Relaxed crystal structures

Ba31ScO31N (P4mm), relaxed in r2SCAN0:
{"group": "P4mm", "cell": {"a": 10.969, "c": 11.047}, "sites": [["Sc", "1a", 0, 0, 0.0311], ["N", "1a", 0, 0, 0.2097], ["Ba", "1a", 0, 0, 0.4933], ["O", "1a", 0, 0, 0.7232], ["Ba", "1b", 0.5, 0.5, 0.0001], ["O", "1b", 0.5, 0.5, 0.2454], ["Ba", "1b", 0.5, 0.5, 0.4998], ["O", "1b", 0.5, 0.5, 0.7511], ["Ba", "2c", 0.5, 0, -0.002], ["O", "2c", 0.5, 0, 0.2352], ["Ba", "2c", 0.5, 0, 0.5027], ["O", "2c", 0.5, 0, 0.7527], ["Ba", "4d", 0.2423, 0.2423, 0.0019], ["O", "4d", 0.251, 0.251, 0.2503], ["Ba", "4d", 0.2497, 0.2497, 0.5009], ["O", "4d", 0.2495, 0.2495, 0.7524], ["O", "4e", 0.2077, 0, -0.001], ["Ba", "4e", 0.2472, 0, 0.2489], ["O", "4e", 0.2504, 0, 0.4992], ["Ba", "4e", 0.2412, 0, 0.7527], ["O", "4f", 0.2429, 0.5, -0.0007], ["Ba", "4f", 0.2494, 0.5, 0.2495], ["O", "4f", 0.2493, 0.5, 0.5001], ["Ba", "4f", 0.2495, 0.5, 0.7512]]}

Ba26ScO26N (I4mm), relaxed in r2SCAN0:
{"group": "I4mm", "cell": {"a": 11.618, "c": 16.574}, "sites": [["Sc", "2a", 0, 0, 0.0226], ["N", "2a", 0, 0, 0.1429], ["Ba", "2a", 0, 0, 0.3309], ["O", "2a", 0, 0, 0.4928], ["Ba", "2a", 0, 0, 0.6629], ["O", "2a", 0, 0, 0.8166], ["O", "8c", 0.1375, 0.1375, 0.0001], ["Ba", "8c", 0.1655, 0.1655, 0.1672], ["O", "8c", 0.1667, 0.1667, 0.3355], ["Ba", "8c", 0.1653, 0.1653, 0.4989], ["O", "8c", 0.1666, 0.1666, 0.6608], ["Ba", "8c", 0.161, 0.161, 0.8366], ["Ba", "8d", 0.3244, 0, 0.0025], ["O", "8d", 0.3353, 0, 0.1668], ["Ba", "8d", 0.3352, 0, 0.3341], ["O", "8d", 0.3295, 0, 0.5], ["Ba", "8d", 0.3325, 0, 0.667], ["O", "8d", 0.3315, 0, 0.8356]]}

Ba31YO31N (P4mm), relaxed in r2SCAN0:
{"group": "P4mm", "cell": {"a": 10.998, "c": 11.026}, "sites": [["Y", "1a", 0, 0, 0.0148], ["N", "1a", 0, 0, 0.2138], ["Ba", "1a", 0, 0, 0.5018], ["O", "1a", 0, 0, 0.7502], ["Ba", "1b", 0.5, 0.5, 0.0004], ["O", "1b", 0.5, 0.5, 0.2468], ["Ba", "1b", 0.5, 0.5, 0.4994], ["O", "1b", 0.5, 0.5, 0.7508], ["Ba", "2c", 0.5, 0, -0.0003], ["O", "2c", 0.5, 0, 0.2391], ["Ba", "2c", 0.5, 0, 0.5006], ["O", "2c", 0.5, 0, 0.7525], ["Ba", "4d", 0.2459, 0.2459, 0.0016], ["O", "4d", 0.2517, 0.2517, 0.25], ["Ba", "4d", 0.2498, 0.2498, 0.5004], ["O", "4d", 0.2502, 0.2502, 0.7513], ["O", "4e", 0.2193, 0, -0.0034], ["Ba", "4e", 0.2457, 0, 0.2494], ["O", "4e", 0.2484, 0, 0.5009], ["Ba", "4e", 0.2454, 0, 0.7526], ["O", "4f", 0.2446, 0.5, -0.0007], ["Ba", "4f", 0.2491, 0.5, 0.25], ["O", "4f", 0.249, 0.5, 0.5001], ["Ba", "4f", 0.2497, 0.5, 0.7504]]}

Ba31YO31N (R3m), relaxed in r2SCAN0:
{"group": "R3m", "cell": {"a": 15.562, "c": 19.072}, "sites": [["Y", "3a", 0, 0, -0.0002], ["N", "3a", 0, 0, 0.2492], ["Ba", "3a", 0, 0, 0.4991], ["O", "3a", 0, 0, 0.751], ["O", "9b", -0.072, 0.072, 0.07], ["Ba", "9b", -0.1662, 0.1662, 0.1671], ["O", "9b", 0.0725, -0.0725, -0.0733], ["Ba", "9b", 0.0813, -0.0813, 0.1653], ["Ba", "9b", -0.0825, 0.0825, 0.3326], ["O", "9b", 0.1662, -0.1662, 0.0833], ["Ba", "9b", 0.1659, -0.1659, 0.3327], ["O", "9b", 0.085, -0.085, 0.4183], ["O", "9b", -0.0838, 0.0838, 0.5845], ["Ba", "9b", -0.0827, 0.0827, -0.1649], ["O", "9b", -0.166, 0.166, -0.0828], ["Ba", "9b", 0.0835, -0.0835, -0.3336], ["O", "18c", -0.2513, -0.2557, 0.2485], ["O", "18c", 0.2474, 0.2517, -0.2479], ["Ba", "18c", 0.0007, 0.2474, 0.0004], ["Ba", "18c", 0.3326, 0.4164, 0.1663]]}

Ba31YO31N (C2/m), relaxed in r2SCAN0:
{"group": "C2/m", "cell": {"a": 19.065, "b": 15.563, "c": 9.542, "beta": 109.5}, "sites": [["Y", "2a", 0, 0, 0], ["N", "2c", 0, 0, 0.5], ["Ba", "2b", 0, 0.5, 0], ["O", "2d", 0, 0.5, 0.5], ["O", "4i", 0.1082, 0, 0.2135], ["Ba", "4i", 0.1218, 0, 0.7506], ["O", "4i", 0.2527, 0, 0.0095], ["Ba", "4i", 0.2514, 0, 0.5084], ["Ba", "4i", 0.3747, 0, 0.2522], ["O", "4i", 0.373, 0, 0.746], ["O", "8j", 0.0542, 0.1081, 0.895], ["Ba", "8j", 0.0606, 0.1218, 0.3713], ["Ba", "8j", 0.1838, 0.1229, 0.1231], ["O", "8j", 0.1886, 0.1252, 0.6253], ["O", "8j", 0.312, 0.126, 0.3732], ["Ba", "8j", 0.3122, 0.1254, 0.8784], ["O", "8j", 0.4379, 0.1271, 0.127], ["Ba", "8j", 0.4381, 0.126, 0.6277], ["Ba", "4g", 0, 0.246, 0], ["O", "4h", 0, 0.252, 0.5], ["O", "4e", 0.25, 0.25, 0], ["Ba", "4f", 0.25, 0.25, 0.5], ["O", "8j", 0.1265, 0.2534, 0.2465], ["Ba", "8j", 0.1269, 0.252, 0.7451]]}

Ba31YO31N (C2/m), relaxed in PBEsol:
{"group": "C2/m", "cell": {"a": 18.964, "b": 15.48, "c": 9.489, "beta": 109.49}, "sites": [["Y", "2a", 0, 0, 0], ["N", "2c", 0, 0, 0.5], ["Ba", "2b", 0, 0.5, 0], ["O", "2d", 0, 0.5, 0.5], ["O", "4i", 0.1081, 0, 0.2136], ["Ba", "4i", 0.122, 0, 0.751], ["O", "4i", 0.2526, 0, 0.0106], ["Ba", "4i", 0.2518, 0, 0.5097], ["Ba", "4i", 0.3746, 0, 0.2527], ["O", "4i", 0.3728, 0, 0.7455], ["O", "8j", 0.0541, 0.108, 0.8948], ["Ba", "8j", 0.0606, 0.1219, 0.3711], ["Ba", "8j", 0.1836, 0.1227, 0.1231], ["O", "8j", 0.1886, 0.1249, 0.6249], ["O", "8j", 0.3123, 0.1265, 0.3727], ["Ba", "8j", 0.3123, 0.1256, 0.8789], ["O", "8j", 0.438, 0.1271, 0.1269], ["Ba", "8j", 0.4384, 0.1261, 0.6282], ["Ba", "4g", 0, 0.2458, 0], ["O", "4h", 0, 0.2519, 0.5], ["O", "4e", 0.25, 0.25, 0], ["Ba", "4f", 0.25, 0.25, 0.5], ["O", "8j", 0.1266, 0.2538, 0.2463], ["Ba", "8j", 0.1271, 0.2522, 0.7447]]}

Ba31TmO31N (C2/m), relaxed in r2SCAN0:
{"group": "C2/m", "cell": {"a": 19.055, "b": 15.554, "c": 9.537, "beta": 109.51}, "sites": [["Tm", "2a", 0, 0, 0], ["N", "2c", 0, 0, 0.5], ["Ba", "2b", 0, 0.5, 0], ["O", "2d", 0, 0.5, 0.5], ["O", "4i", 0.1062, 0, 0.2099], ["Ba", "4i", 0.1214, 0, 0.7514], ["O", "4i", 0.2525, 0, 0.0096], ["Ba", "4i", 0.2517, 0, 0.51], ["Ba", "4i", 0.3745, 0, 0.2526], ["O", "4i", 0.373, 0, 0.7463], ["O", "8j", 0.0532, 0.1063, 0.8968], ["Ba", "8j", 0.0603, 0.1214, 0.3701], ["Ba", "8j", 0.1829, 0.1223, 0.1226], ["O", "8j", 0.1885, 0.1252, 0.6254], ["O", "8j", 0.3119, 0.1259, 0.3732], ["Ba", "8j", 0.3123, 0.1256, 0.879], ["O", "8j", 0.4379, 0.1274, 0.1271], ["Ba", "8j", 0.4383, 0.1261, 0.6282], ["Ba", "4g", 0, 0.245, 0], ["O", "4h", 0, 0.252, 0.5], ["O", "4e", 0.25, 0.25, 0], ["Ba", "4f", 0.25, 0.25, 0.5], ["O", "8j", 0.1265, 0.2533, 0.2465], ["Ba", "8j", 0.1273, 0.2523, 0.7443]]}
